Relaxed structures: P43212 ZnP2(001) on P-3m1 La2O2Se(0001)

3 cells of ZnP2(001) on 5 of La2O2Se(0001), with [110] along [1-100]; the film is strained by −0.9% and −4.7% in the plane and +2.1% along its normal. The learned potential PET-MAD placed the film on the substrate, for up to three pairs of terminations. DFT then relaxed up to 6 Å on each side of the interface, with the rest of the substrate held and the rest of the film rigid, and the same atoms of each slab alone.

The interface (30 La, 30 O, 48 P, 15 Se and 24 Zn atoms), relaxed in r2SCAN+rVV10:
147
Lattice="0 7.0564 0 -10.185 -3.5282 0 0 0 51.84" pbc="T T F"
O -6.113 -1.178 6.702
O -8.15 2.351 6.702
O -4.076 2.351 6.702
O -0.002 2.351 6.702
O -2.039 5.879 6.702
La -8.151 -2.352 7.247
La -6.114 1.176 7.247
La -2.04 1.176 7.247
La -4.077 4.704 7.247
La -0.003 4.704 7.247
Se -8.149 0.003 9.327
Se -4.075 0.003 9.327
Se -0.001 0.003 9.327
Se -6.112 3.531 9.327
Se -2.038 3.531 9.327
La -6.111 -1.176 11.401
La -8.148 2.352 11.401
La -4.074 2.352 11.401
La 0 2.352 11.401
La -2.037 5.88 11.401
O -8.148 -2.352 12.031
O -6.111 1.176 12.031
O -2.037 1.176 12.031
O -4.074 4.704 12.031
O 0 4.704 12.031
O -6.111 -1.176 13.801
O -8.148 2.352 13.801
O -4.074 2.352 13.801
O 0 2.352 13.801
O -2.037 5.88 13.801
La -8.148 -2.352 14.431
La -6.111 1.176 14.431
La -2.037 1.176 14.431
La -4.074 4.704 14.431
La 0 4.704 14.431
Se -8.148 0 16.492
Se -4.074 0 16.492
Se 0 0 16.492
Se -6.111 3.528 16.492
Se -2.037 3.528 16.492
La -6.111 -1.176 18.553
La -8.148 2.352 18.553
La -4.074 2.352 18.553
La 0 2.352 18.553
La -2.037 5.88 18.553
O -8.148 -2.352 19.183
O -6.111 1.176 19.183
O -2.037 1.176 19.183
O -4.074 4.704 19.183
O 0 4.704 19.183
O -6.111 -1.176 20.953
O -8.148 2.352 20.953
O -4.074 2.352 20.953
O 0 2.352 20.953
O -2.037 5.88 20.953
La -8.135 -2.349 21.585
La -10.182 1.175 21.581
La -6.113 1.182 21.592
La -2.039 1.174 21.579
La -4.088 4.706 21.583
Se -10.105 -3.497 23.54
Se -2.118 3.548 23.539
Se -8.038 -0.029 23.689
Se -4.196 -0.029 23.684
Se -6.111 3.481 23.816
La -0.041 2.451 25.496
La -2.006 5.975 25.465
La -8.256 2.252 25.838
La -3.971 2.254 25.831
O -1.924 1.297 25.879
O -0.123 4.834 25.867
La -6.122 -1.37 25.964
O -8.437 -2.487 26.434
O -6.13 0.858 26.52
O -3.764 4.556 26.451
Zn -9.227 -2.228 28.278
Zn -2.926 4.812 28.273
P -9.317 0.215 28.389
P -2.847 0.197 28.376
Zn -6.079 1.249 28.455
P -6.072 3.682 28.514
P -0.971 0.533 29.478
P -0.991 4.026 29.462
P -4.379 0.44 29.823
P -7.744 3.996 29.821
P -7.773 0.5 29.867
P -4.385 4.018 29.857
P -1.327 2.257 30.762
P -8.296 2.246 31.014
Zn -0.477 5.8 30.971
P -4.833 -1.309 31.053
Zn -7.149 -1.289 31.218
Zn -3.653 2.219 31.161
Zn -7.159 2.157 33.02
Zn -0.405 2.159 32.952
Zn -3.736 5.679 33.06
P -8.254 -1.367 33.214
P -4.809 2.16 33.177
P -1.412 5.693 33.156
P -7.763 0.359 34.397
P -4.381 0.403 34.416
P -0.973 0.359 34.397
P -7.776 3.931 34.416
P -4.368 3.887 34.397
P -0.986 3.931 34.416
P -9.482 0.85 35.651
P -2.693 0.85 35.651
P -6.088 4.378 35.651
Zn -6.075 -0.315 35.848
Zn -9.47 3.214 35.848
Zn -2.68 3.214 35.848
Zn -9.582 -0.325 37.664
Zn -2.792 -0.325 37.664
Zn -6.186 3.203 37.664
P -9.582 -2.692 37.869
P -6.187 0.836 37.869
P -2.792 4.364 37.869
P -7.901 0.353 39.126
P -4.484 0.391 39.098
P -1.111 0.353 39.126
P -7.878 3.92 39.098
P -4.506 3.881 39.126
P -1.089 3.92 39.098
P -7.42 -1.378 40.322
P -4.025 2.15 40.322
P -0.63 5.678 40.322
Zn -5.088 -1.381 40.513
Zn -8.483 2.147 40.513
Zn -1.693 2.147 40.513
Zn -8.481 -1.322 42.376
Zn -5.086 2.206 42.376
Zn -1.691 5.734 42.376
P -4.016 -1.33 42.553
P -7.41 2.199 42.553
P -0.621 2.199 42.553
P -4.563 0.405 43.784
P -7.84 0.454 43.757
P -1.05 0.454 43.757
P -7.958 3.933 43.784
P -1.168 3.933 43.784
P -4.445 3.983 43.757
Zn -6.222 -2.088 44.813
Zn -9.617 1.44 44.813
Zn -2.827 1.44 44.813
P -6.188 0.199 45.191
P -9.583 3.727 45.191
P -2.793 3.727 45.191

The strained slab of P43212 ZnP2(001) alone (48 P and 24 Zn atoms), relaxed in r2SCAN+rVV10:
72
Lattice="0 7.0564 0 -10.185 -3.5282 0 0 0 30.24" pbc="T T F"
P -9.483 0.262 6.659
P -2.693 0.261 6.659
P -6.089 3.79 6.659
Zn -9.443 -2.024 7.045
Zn -6.048 1.504 7.045
Zn -2.653 5.032 7.045
P -7.834 0.526 8.093
P -4.304 0.484 8.072
P -1.044 0.526 8.093
P -7.7 4.012 8.072
P -0.91 4.012 8.072
P -4.439 4.054 8.093
P -4.829 -1.26 9.308
P -8.224 2.268 9.308
P -1.434 2.268 9.308
Zn -7.168 -1.247 9.487
Zn -3.773 2.282 9.487
Zn -0.378 5.81 9.487
Zn -7.173 2.185 11.371
Zn -0.383 2.185 11.372
Zn -3.778 5.713 11.371
P -8.231 -1.332 11.545
P -4.836 2.196 11.545
P -1.441 5.724 11.545
P -7.769 0.393 12.757
P -4.387 0.437 12.776
P -0.979 0.393 12.757
P -4.374 3.921 12.757
P -7.782 3.966 12.776
P -0.992 3.966 12.776
P -9.489 0.884 14.011
P -2.699 0.884 14.011
P -6.093 4.412 14.011
Zn -6.081 -0.281 14.209
Zn -9.476 3.248 14.209
Zn -2.686 3.248 14.209
Zn -9.588 -0.291 16.025
Zn -2.798 -0.291 16.025
Zn -6.193 3.237 16.025
P -9.588 -2.658 16.229
P -6.193 0.87 16.229
P -2.798 4.398 16.229
P -7.907 0.387 17.486
P -4.489 0.425 17.458
P -1.117 0.387 17.486
P -4.512 3.915 17.486
P -7.885 3.954 17.458
P -1.095 3.954 17.458
P -7.426 -1.344 18.683
P -4.031 2.184 18.683
P -0.636 5.712 18.683
Zn -5.094 -1.347 18.873
Zn -8.489 2.181 18.873
Zn -1.699 2.181 18.873
Zn -8.487 -1.288 20.736
Zn -5.092 2.24 20.736
Zn -1.697 5.768 20.736
P -4.021 -1.296 20.914
P -7.417 2.233 20.914
P -0.626 2.233 20.914
P -4.569 0.439 22.144
P -7.846 0.488 22.117
P -1.056 0.488 22.117
P -7.964 3.967 22.144
P -4.451 4.017 22.117
P -1.174 3.967 22.144
Zn -6.228 -2.054 23.173
Zn -9.623 1.474 23.173
Zn -2.833 1.474 23.173
P -9.589 -3.295 23.551
P -6.194 0.233 23.551
P -2.799 3.761 23.551
